Relaxed structures: amorphous Al0.5Ta0.5O1.71N0.19 on 4H-SiC

The learned potential PET-MAD made the insulator by melting and quenching. DFT then relaxed each cell, the stacks only partly.

A periodic stack with two interfaces, and hydrogen caps where the channel is cut (Al18C120H24N8O72Si120Ta18), relaxed in r2SCAN:
380
Lattice="9.2284 5.328 0 -9.2284 5.328 0 0 0 44.5846" pbc="T T T"
Si 4.595 2.652 0.003
Si -6.152 5.319 0.015
Si -3.107 5.311 0.003
Si 3.003 5.289 0.045
Si -0.038 5.324 0.093
Si -1.57 7.998 0.064
Si 1.501 7.951 0.065
Si -0.006 10.648 0.057
C 6.152 7.08 0.537
C -0.029 1.766 0.596
C -4.635 4.38 0.572
C -1.575 4.417 0.595
C 1.495 4.379 0.615
C 4.575 4.426 0.622
C 7.66 4.451 0.629
C -6.164 7.092 0.623
C -3.097 7.091 0.636
C 3.044 7.076 0.63
C 1.539 9.745 0.63
C -0.038 7.103 0.689
Si -3.07 1.772 2.466
Si -0.009 1.779 2.491
Si 3.073 1.778 2.507
Si -4.618 4.422 2.489
Si -1.548 4.43 2.499
Si 1.533 4.42 2.51
Si 4.607 4.437 2.513
Si 7.681 4.449 2.52
Si -3.079 7.1 2.519
Si -0.008 7.105 2.547
Si 3.073 7.102 2.515
Si 1.544 9.763 2.523
C -1.538 0.888 3.142
C 1.538 0.888 3.142
C -6.152 3.552 3.142
C -3.076 3.552 3.142
C 0 3.552 3.142
C 3.076 3.552 3.142
C 6.152 3.552 3.142
C -4.614 6.216 3.142
C -1.538 6.216 3.142
C 1.538 6.216 3.142
C 4.614 6.216 3.142
C 0 8.88 3.142
Si -1.538 0.888 5.036
Si 1.538 0.888 5.036
Si -6.152 3.552 5.036
Si -3.076 3.552 5.036
Si 0 3.552 5.036
Si 3.076 3.552 5.036
Si 6.152 3.552 5.036
Si -4.614 6.216 5.036
Si -1.538 6.216 5.036
Si 1.538 6.216 5.036
Si 4.614 6.216 5.036
Si 0 8.88 5.036
C -3.076 1.776 5.666
C 0 1.776 5.666
C 3.076 1.776 5.666
C -7.69 4.44 5.666
C -4.614 4.44 5.666
C -1.538 4.44 5.666
C 1.538 4.44 5.666
C 4.614 4.44 5.666
C 7.69 4.44 5.666
C -3.076 7.104 5.666
C 0 7.104 5.666
C 3.076 7.104 5.666
Si -3.076 1.776 7.554
Si 0 1.776 7.554
Si 3.076 1.776 7.554
Si -7.69 4.44 7.554
Si -4.614 4.44 7.554
Si -1.538 4.44 7.554
Si 1.538 4.44 7.554
Si 4.614 4.44 7.554
Si 7.69 4.44 7.554
Si -3.076 7.104 7.554
Si 0 7.104 7.554
Si 3.076 7.104 7.554
C 0 0 8.178
C -4.614 2.664 8.178
C -1.538 2.664 8.178
C 1.538 2.664 8.178
C 4.614 2.664 8.178
C -6.152 5.328 8.178
C -3.076 5.328 8.178
C 0 5.328 8.178
C 3.076 5.328 8.178
C 6.152 5.328 8.178
C -1.538 7.992 8.178
C 1.538 7.992 8.178
Si 0 0 10.071
Si -4.614 2.664 10.071
Si -1.538 2.664 10.071
Si 1.538 2.664 10.071
Si 4.614 2.664 10.071
Si -6.152 5.328 10.071
Si -3.076 5.328 10.071
Si 0 5.328 10.071
Si 3.076 5.328 10.071
Si 6.152 5.328 10.071
Si -1.538 7.992 10.071
Si 1.538 7.992 10.071
C -3.076 1.776 10.702
C 0 1.776 10.702
C 3.076 1.776 10.702
C -7.69 4.44 10.702
C -4.614 4.44 10.702
C -1.538 4.44 10.702
C 1.538 4.44 10.702
C 4.614 4.44 10.702
C 7.69 4.44 10.702
C -3.076 7.104 10.702
C 0 7.104 10.702
C 3.076 7.104 10.702
H -3.076 1.776 11.772
H 0 1.776 11.772
H 3.076 1.776 11.772
H -7.69 4.44 11.772
H -4.614 4.44 11.772
H -1.538 4.44 11.772
H 1.538 4.44 11.772
H 4.614 4.44 11.772
H 7.69 4.44 11.772
H -3.076 7.104 11.772
H 0 7.104 11.772
H 3.076 7.104 11.772
H -3.076 1.776 15.632
H 0 1.776 15.632
H 3.076 1.776 15.632
H -7.69 4.44 15.632
H -4.614 4.44 15.632
H -1.538 4.44 15.632
H 1.538 4.44 15.632
H 4.614 4.44 15.632
H 7.69 4.44 15.632
H -3.076 7.104 15.632
H 0 7.104 15.632
H 3.076 7.104 15.632
C -3.076 1.776 16.702
C 0 1.776 16.702
C 3.076 1.776 16.702
C -7.69 4.44 16.702
C -4.614 4.44 16.702
C -1.538 4.44 16.702
C 1.538 4.44 16.702
C 4.614 4.44 16.702
C 7.69 4.44 16.702
C -3.076 7.104 16.702
C 0 7.104 16.702
C 3.076 7.104 16.702
Si 0 0 17.333
Si -4.614 2.664 17.333
Si -1.538 2.664 17.333
Si 1.538 2.664 17.333
Si 4.614 2.664 17.333
Si -6.152 5.328 17.333
Si -3.076 5.328 17.333
Si 0 5.328 17.333
Si 3.076 5.328 17.333
Si 6.152 5.328 17.333
Si -1.538 7.992 17.333
Si 1.538 7.992 17.333
C 0 0 19.227
C -4.614 2.664 19.227
C -1.538 2.664 19.227
C 1.538 2.664 19.227
C 4.614 2.664 19.227
C -6.152 5.328 19.227
C -3.076 5.328 19.227
C 0 5.328 19.227
C 3.076 5.328 19.227
C 6.152 5.328 19.227
C -1.538 7.992 19.227
C 1.538 7.992 19.227
Si -3.076 1.776 19.85
Si 0 1.776 19.85
Si 3.076 1.776 19.85
Si -7.69 4.44 19.85
Si -4.614 4.44 19.85
Si -1.538 4.44 19.85
Si 1.538 4.44 19.85
Si 4.614 4.44 19.85
Si 7.69 4.44 19.85
Si -3.076 7.104 19.85
Si 0 7.104 19.85
Si 3.076 7.104 19.85
C -3.076 1.776 21.738
C 0 1.776 21.738
C 3.076 1.776 21.738
C -7.69 4.44 21.738
C -4.614 4.44 21.738
C -1.538 4.44 21.738
C 1.538 4.44 21.738
C 4.614 4.44 21.738
C 7.69 4.44 21.738
C -3.076 7.104 21.738
C 0 7.104 21.738
C 3.076 7.104 21.738
Si -1.538 0.888 22.369
Si 1.538 0.888 22.369
Si -6.152 3.552 22.369
Si -3.076 3.552 22.369
Si 0 3.552 22.369
Si 3.076 3.552 22.369
Si 6.152 3.552 22.369
Si -4.614 6.216 22.369
Si -1.538 6.216 22.369
Si 1.538 6.216 22.369
Si 4.614 6.216 22.369
Si 0 8.88 22.369
C -1.538 0.888 24.262
C 1.538 0.888 24.262
C -6.152 3.552 24.262
C -3.076 3.552 24.262
C 0 3.552 24.262
C 3.076 3.552 24.262
C 6.152 3.552 24.262
C -4.614 6.216 24.262
C -1.538 6.216 24.262
C 1.538 6.216 24.262
C 4.614 6.216 24.262
C 0 8.88 24.262
Si -3.067 1.776 24.914
Si 0 1.774 24.876
Si 3.077 1.777 24.877
Si -7.683 4.442 24.881
Si -4.613 4.443 24.907
Si -1.533 4.436 24.875
Si 1.545 4.44 24.877
Si 4.618 4.45 24.929
Si 7.691 4.447 24.92
Si -3.067 7.105 24.896
Si 0.006 7.104 24.901
Si 3.078 7.106 24.879
C -1.508 4.441 26.743
C 3.097 7.13 26.738
C -3.035 1.796 26.835
C 0.02 1.775 26.757
C 3.092 1.794 26.76
C 1.561 4.441 26.752
C -7.657 4.457 26.756
C -4.591 4.461 26.831
C 7.713 4.468 26.846
C -3.04 7.117 26.788
C 0.033 7.113 26.805
C 4.631 4.472 26.87
Si 1.546 2.672 27.327
Si -4.598 2.663 27.388
Si -1.479 2.689 27.422
Si -9.167 5.337 27.391
Si -3.018 5.336 27.388
Si 0.027 5.322 27.361
Si -6.135 5.363 27.422
Si -4.585 7.992 27.379
Si -1.502 8.008 27.45
Si 1.579 8.021 27.384
Si 3.049 5.388 27.457
Si 6.177 5.362 27.523
O 1.456 2.676 29.037
O 0.049 5.127 29.004
O -2.789 5.241 29.013
O -8.922 5.455 29.042
O -4.642 7.817 29.001
O 4.529 7.856 29.017
O -1.444 8.03 29.044
O 1.698 8.222 29.03
O -1.224 2.73 29.075
O -6.251 5.494 29.074
N 2.759 5.595 29.127
O 6.194 5.466 29.189
Al 0.085 1.704 29.97
Al 1.573 4.415 29.968
Al -7.609 4.47 30.14
Ta 3.206 7.227 30.238
Ta -1.533 4.667 30.355
Ta -5.834 7.226 30.358
Al -1.216 8.089 30.733
O 2.839 3.535 30.896
O 2.933 8.905 31.029
O -1.112 1.024 31.062
Ta 6.462 5.597 31.101
O -7.493 6.204 31.142
N 0.203 4.061 31.318
N -1.182 6.315 31.346
O 0.264 8.989 31.251
O -2.754 3.695 31.435
O -2.455 9.169 31.411
O 4.649 6.53 31.471
O 1.956 6.298 31.703
O -4.789 6.917 31.825
Ta 0.309 5.654 32.467
Ta -3.626 2.803 32.904
O 4.465 4.235 33.002
Al -7.137 6.179 33.012
Al 0.507 8.964 33.002
N 6.581 6.548 33.217
O 0.439 1.476 33.432
O 2.45 2.614 33.501
O -7.266 4.45 33.461
O 3.728 7.775 33.533
Ta 3.58 5.763 33.572
O -0.016 7.374 33.61
Ta -4.655 7.721 33.764
O -2.817 7.671 33.793
O -0.579 4.509 34.036
O 1.843 5.058 33.972
O -0.74 9.764 34.031
Al -1.075 0.86 34.093
O -5.508 5.952 34.079
Ta 0.894 3.172 34.446
N -3.57 3.995 34.353
Al -5.655 4.163 34.433
Al -2.049 4.667 35.086
Ta -1.358 8.099 35.132
O 4.317 5.717 35.243
O -0.645 2.126 35.383
O 4.27 3.009 35.559
O -2.125 6.343 35.779
O -6.367 3.735 35.99
O 6.83 4.021 35.98
O 1.643 3.223 36.154
O 0.232 8.038 36.218
Al 5.667 5.296 36.367
O -1.615 4.206 36.802
N 6.588 6.682 37.017
Ta -1.181 2.29 37.328
Ta 3.283 3.343 37.26
Ta 1.715 8.574 37.358
Al -2.406 5.705 37.474
O 4.702 4.709 37.722
O 0.15 1.224 38.101
O -3.882 4.914 38.094
O -5.497 7.149 38.092
O 2.46 7.054 38.072
O -6.85 4.801 38.48
O -1.811 6.919 38.454
O 0.111 9.15 38.549
O 2.484 4.426 38.607
Al -5.379 5.647 39.055
Ta 3.765 5.878 39.151
O 4.844 7.403 39.16
Al -3.553 3.597 39.312
Al -8.444 5.367 39.27
Al -1.015 8.049 39.391
O -1.816 3.141 39.49
O -4.347 4.728 40.444
O 0.372 1.395 40.631
O -6.135 6.462 40.635
O 4.839 4.962 40.651
N 0.108 7.248 40.693
O -1.612 9.269 40.667
O 0.604 4.401 40.797
O 2.884 6.442 40.8
O -3.5 7.475 40.776
O 1.243 9.887 40.883
Ta -0.598 2.938 41.062
Al 5.961 3.757 41.57
Ta 1.146 5.992 41.646
Ta -4.489 6.233 41.727
Al -7.554 6.149 41.879
Ta -0.045 8.85 41.853
Al 4.328 6.04 42.074
N -1.42 2.768 42.693
O 1.497 2.362 42.867
O 5.874 5.143 42.874
O -6.135 5.481 42.942
O 4.534 7.601 42.876
O -4.538 7.956 42.931
O 2.915 5.333 42.974
O -3.266 5.416 42.958
O 1.313 7.854 42.976
O -1.557 8.218 43.012
O 0.18 10.54 42.998
O 0.011 5.479 43.069
Si -1.541 2.66 44.418
Si 1.512 2.592 44.49
Si 6.105 5.292 44.541
Si 4.588 7.906 44.478

A periodic stack with two interfaces, and hydrogen caps where the channel is cut (Al18C120H24N8O72Si120Ta18), relaxed in r2SCAN:
380
Lattice="9.2284 5.328 0 -9.2284 5.328 0 0 0 45.9817" pbc="T T T"
Si -1.557 2.678 0.02
Si -3.038 5.33 0.014
Si 0.002 5.298 0.029
Si 3.058 5.339 0.003
Si -4.602 7.966 0.011
Si -1.502 7.953 0.003
Si 1.552 7.976 0
Si 4.617 7.977 0.011
Si 0.001 10.621 0.019
C 4.622 4.446 0.548
C -0.016 1.76 0.609
C 3.076 1.776 0.625
C -4.604 4.442 0.574
C 1.546 4.421 0.617
C -3.062 7.102 0.627
C 0.033 7.076 0.639
C 3.077 7.102 0.633
C -1.54 9.745 0.609
C 1.55 9.744 0.635
C -3.077 1.785 0.658
C -1.524 4.436 0.664
Si -3.075 1.778 2.525
Si -0.003 1.773 2.505
Si 3.074 1.775 2.508
Si -4.613 4.441 2.495
Si -1.535 4.439 2.531
Si 1.54 4.433 2.513
Si 4.616 4.442 2.49
Si -3.073 7.103 2.514
Si 0.009 7.098 2.52
Si 3.073 7.105 2.521
Si -1.539 9.764 2.505
Si 1.541 9.76 2.514
C -1.538 0.888 3.142
C 1.538 0.888 3.142
C -6.152 3.552 3.142
C -3.076 3.552 3.142
C 0 3.552 3.142
C 3.076 3.552 3.142
C 6.152 3.552 3.142
C -4.614 6.216 3.142
C -1.538 6.216 3.142
C 1.538 6.216 3.142
C 4.614 6.216 3.142
C 0 8.88 3.142
Si -1.538 0.888 5.036
Si 1.538 0.888 5.036
Si -6.152 3.552 5.036
Si -3.076 3.552 5.036
Si 0 3.552 5.036
Si 3.076 3.552 5.036
Si 6.152 3.552 5.036
Si -4.614 6.216 5.036
Si -1.538 6.216 5.036
Si 1.538 6.216 5.036
Si 4.614 6.216 5.036
Si 0 8.88 5.036
C -3.076 1.776 5.666
C 0 1.776 5.666
C 3.076 1.776 5.666
C -7.69 4.44 5.666
C -4.614 4.44 5.666
C -1.538 4.44 5.666
C 1.538 4.44 5.666
C 4.614 4.44 5.666
C 7.69 4.44 5.666
C -3.076 7.104 5.666
C 0 7.104 5.666
C 3.076 7.104 5.666
Si -3.076 1.776 7.554
Si 0 1.776 7.554
Si 3.076 1.776 7.554
Si -7.69 4.44 7.554
Si -4.614 4.44 7.554
Si -1.538 4.44 7.554
Si 1.538 4.44 7.554
Si 4.614 4.44 7.554
Si 7.69 4.44 7.554
Si -3.076 7.104 7.554
Si 0 7.104 7.554
Si 3.076 7.104 7.554
C 0 0 8.178
C -4.614 2.664 8.178
C -1.538 2.664 8.178
C 1.538 2.664 8.178
C 4.614 2.664 8.178
C -6.152 5.328 8.178
C -3.076 5.328 8.178
C 0 5.328 8.178
C 3.076 5.328 8.178
C 6.152 5.328 8.178
C -1.538 7.992 8.178
C 1.538 7.992 8.178
Si 0 0 10.071
Si -4.614 2.664 10.071
Si -1.538 2.664 10.071
Si 1.538 2.664 10.071
Si 4.614 2.664 10.071
Si -6.152 5.328 10.071
Si -3.076 5.328 10.071
Si 0 5.328 10.071
Si 3.076 5.328 10.071
Si 6.152 5.328 10.071
Si -1.538 7.992 10.071
Si 1.538 7.992 10.071
C -3.076 1.776 10.702
C 0 1.776 10.702
C 3.076 1.776 10.702
C -7.69 4.44 10.702
C -4.614 4.44 10.702
C -1.538 4.44 10.702
C 1.538 4.44 10.702
C 4.614 4.44 10.702
C 7.69 4.44 10.702
C -3.076 7.104 10.702
C 0 7.104 10.702
C 3.076 7.104 10.702
H -3.076 1.776 11.772
H 0 1.776 11.772
H 3.076 1.776 11.772
H -7.69 4.44 11.772
H -4.614 4.44 11.772
H -1.538 4.44 11.772
H 1.538 4.44 11.772
H 4.614 4.44 11.772
H 7.69 4.44 11.772
H -3.076 7.104 11.772
H 0 7.104 11.772
H 3.076 7.104 11.772
H -3.076 1.776 15.632
H 0 1.776 15.632
H 3.076 1.776 15.632
H -7.69 4.44 15.632
H -4.614 4.44 15.632
H -1.538 4.44 15.632
H 1.538 4.44 15.632
H 4.614 4.44 15.632
H 7.69 4.44 15.632
H -3.076 7.104 15.632
H 0 7.104 15.632
H 3.076 7.104 15.632
C -3.076 1.776 16.702
C 0 1.776 16.702
C 3.076 1.776 16.702
C -7.69 4.44 16.702
C -4.614 4.44 16.702
C -1.538 4.44 16.702
C 1.538 4.44 16.702
C 4.614 4.44 16.702
C 7.69 4.44 16.702
C -3.076 7.104 16.702
C 0 7.104 16.702
C 3.076 7.104 16.702
Si 0 0 17.333
Si -4.614 2.664 17.333
Si -1.538 2.664 17.333
Si 1.538 2.664 17.333
Si 4.614 2.664 17.333
Si -6.152 5.328 17.333
Si -3.076 5.328 17.333
Si 0 5.328 17.333
Si 3.076 5.328 17.333
Si 6.152 5.328 17.333
Si -1.538 7.992 17.333
Si 1.538 7.992 17.333
C 0 0 19.227
C -4.614 2.664 19.227
C -1.538 2.664 19.227
C 1.538 2.664 19.227
C 4.614 2.664 19.227
C -6.152 5.328 19.227
C -3.076 5.328 19.227
C 0 5.328 19.227
C 3.076 5.328 19.227
C 6.152 5.328 19.227
C -1.538 7.992 19.227
C 1.538 7.992 19.227
Si -3.076 1.776 19.85
Si 0 1.776 19.85
Si 3.076 1.776 19.85
Si -7.69 4.44 19.85
Si -4.614 4.44 19.85
Si -1.538 4.44 19.85
Si 1.538 4.44 19.85
Si 4.614 4.44 19.85
Si 7.69 4.44 19.85
Si -3.076 7.104 19.85
Si 0 7.104 19.85
Si 3.076 7.104 19.85
C -3.076 1.776 21.738
C 0 1.776 21.738
C 3.076 1.776 21.738
C -7.69 4.44 21.738
C -4.614 4.44 21.738
C -1.538 4.44 21.738
C 1.538 4.44 21.738
C 4.614 4.44 21.738
C 7.69 4.44 21.738
C -3.076 7.104 21.738
C 0 7.104 21.738
C 3.076 7.104 21.738
Si -1.538 0.888 22.369
Si 1.538 0.888 22.369
Si -6.152 3.552 22.369
Si -3.076 3.552 22.369
Si 0 3.552 22.369
Si 3.076 3.552 22.369
Si 6.152 3.552 22.369
Si -4.614 6.216 22.369
Si -1.538 6.216 22.369
Si 1.538 6.216 22.369
Si 4.614 6.216 22.369
Si 0 8.88 22.369
C -1.538 0.888 24.262
C 1.538 0.888 24.262
C -6.152 3.552 24.262
C -3.076 3.552 24.262
C 0 3.552 24.262
C 3.076 3.552 24.262
C 6.152 3.552 24.262
C -4.614 6.216 24.262
C -1.538 6.216 24.262
C 1.538 6.216 24.262
C 4.614 6.216 24.262
C 0 8.88 24.262
Si -0.011 1.776 24.893
Si -4.619 4.441 24.899
Si -1.55 4.448 24.875
Si 1.548 4.436 24.888
Si 4.608 4.439 24.923
Si 7.694 4.449 24.887
Si -6.152 7.099 24.876
Si -3.078 7.103 24.883
Si 0.015 7.107 24.873
Si 3.08 7.1 24.91
Si 6.145 7.097 24.904
Si 1.53 9.771 24.903
C -1.573 4.477 26.747
C -6.161 7.092 26.746
C 0.043 7.109 26.744
C -0.045 1.798 26.798
C 1.551 4.427 26.773
C -7.721 4.463 26.798
C -4.634 4.455 26.797
C 7.694 4.456 26.77
C -3.076 7.122 26.776
C 3.086 7.101 26.81
C 6.131 7.092 26.809
C 4.589 4.431 26.85
Si 1.534 2.643 27.346
Si 0.002 5.328 27.314
Si -1.494 7.987 27.278
Si -0.026 0.029 27.449
Si -4.619 2.677 27.424
Si -1.593 2.717 27.364
Si -6.186 5.337 27.407
Si -3.105 5.369 27.421
Si -4.641 7.962 27.411
Si 1.566 8.013 27.448
Si 3.054 5.332 27.477
Si 6.142 5.304 27.481
O 0.044 5.3 28.9
O -1.32 7.999 28.919
O 1.531 2.429 28.967
O -1.818 2.945 28.993
O -4.71 7.698 29.024
O 1.765 8.11 29.049
O -4.578 2.836 29.096
O -6.272 5.325 29.087
O -3.244 5.413 29.093
O 2.989 5.36 29.137
O -0.048 0.116 29.152
N 6.248 5.155 29.185
Al -6.396 3.732 30.132
Ta -1.953 9.274 30.088
Ta -3.101 3.574 30.287
Al -0.028 4.432 30.318
Ta 1.214 1.192 30.414
Ta -4.535 6.534 30.558
O 0.094 2.762 30.898
O -4.683 4.577 30.943
O -3.123 7.953 30.933
Ta 2.669 5.863 30.97
O -7.677 4.665 31.146
O -1.646 4.76 31.104
O -6.283 6.984 31.135
N 2.94 7.702 31.468
O -2.653 2.315 31.6
N 0.953 5.339 31.617
O -1.24 9.24 31.912
O 3.966 5.114 32.093
Al -1 2.33 32.246
O 0.043 0.907 32.313
Al 0.306 9.831 32.437
Al -0.674 5.323 32.587
O -3.95 6.507 32.581
Al -2.595 7.829 32.713
Ta 2.748 8.246 33.321
O -0.979 3.67 33.407
N -1.342 6.724 33.501
O 5.833 3.77 33.611
O -5.385 4.338 33.598
O 1.001 8.857 33.686
Ta 4.623 5.141 33.97
Al -4.424 5.686 34.091
O 3.252 6.727 34.179
O 5.813 6.223 34.931
Al -1.606 3.927 35.041
O 3.447 4.167 34.994
O -3.245 4.734 35.166
Al -1.004 6.604 35.223
O -5.31 6.789 35.156
O -0.452 5.057 35.732
O -1.397 2.581 36.129
Ta 3.151 2.741 36.288
O 1.335 3.209 36.438
Al 6.391 6.856 36.494
O -5.916 4.248 36.555
O -1.686 7.375 36.602
Al -4.154 4.264 36.729
O -3.822 2.695 37.24
O 4.288 3.709 37.451
O 0.538 10.129 37.518
N 6.755 5.44 37.645
Ta -0.15 3.507 37.666
O -3.912 5.746 37.72
O -6.504 6.811 37.751
Ta -6.899 5.023 37.9
O -1.585 4.698 38.102
Ta -2.278 6.511 38.136
Al 8.42 5.506 38.385
O -0.361 1.908 38.563
Ta 5.52 4.434 38.65
O 0.804 4.452 39.057
N -2.797 8.104 39.251
O -6.494 4.559 39.639
O -0.791 6.674 39.604
O 2.189 6.756 39.677
O 4.614 5.543 39.817
O -0.837 9.951 39.944
Ta 0.79 5.824 40.436
Al 3.575 6.627 40.811
Ta -1.668 8 40.952
Al -6.337 4.638 41.371
Al 8.841 5.344 41.477
O -3.419 8.53 41.705
O -5.176 5.916 41.799
O 0.142 7.307 41.771
N 0.077 4.409 41.904
O -2.208 6.291 41.876
O 3.082 8.287 41.858
O -1.485 1.253 41.956
O -7.893 5.495 41.966
O 2.298 5.806 41.952
O 2.951 3.24 42.115
O -2.852 3.549 42.222
O 4.723 6.518 42.235
O -1.002 9.282 42.321
Ta -4.781 7.578 42.511
Ta -1.704 4.809 42.915
Ta -2.881 1.724 43.055
Ta 1.547 4.273 43.126
Al 3.183 7.16 43.31
Al 0.024 8.234 43.34
Al -7.753 6.135 43.649
N 1.446 2.598 44.21
O 0.01 5.146 44.335
O -6.302 5.428 44.336
O 2.857 5.485 44.323
O 6.308 5.606 44.348
O -4.561 7.872 44.348
O 1.587 7.91 44.257
O -1.721 2.804 44.36
O -2.842 5.35 44.379
O -1.283 7.822 44.399
O 4.542 7.819 44.357
O 0.146 10.552 44.369
Si 1.522 2.645 45.947
Si -6.154 5.331 45.957
Si 6.188 5.359 45.964
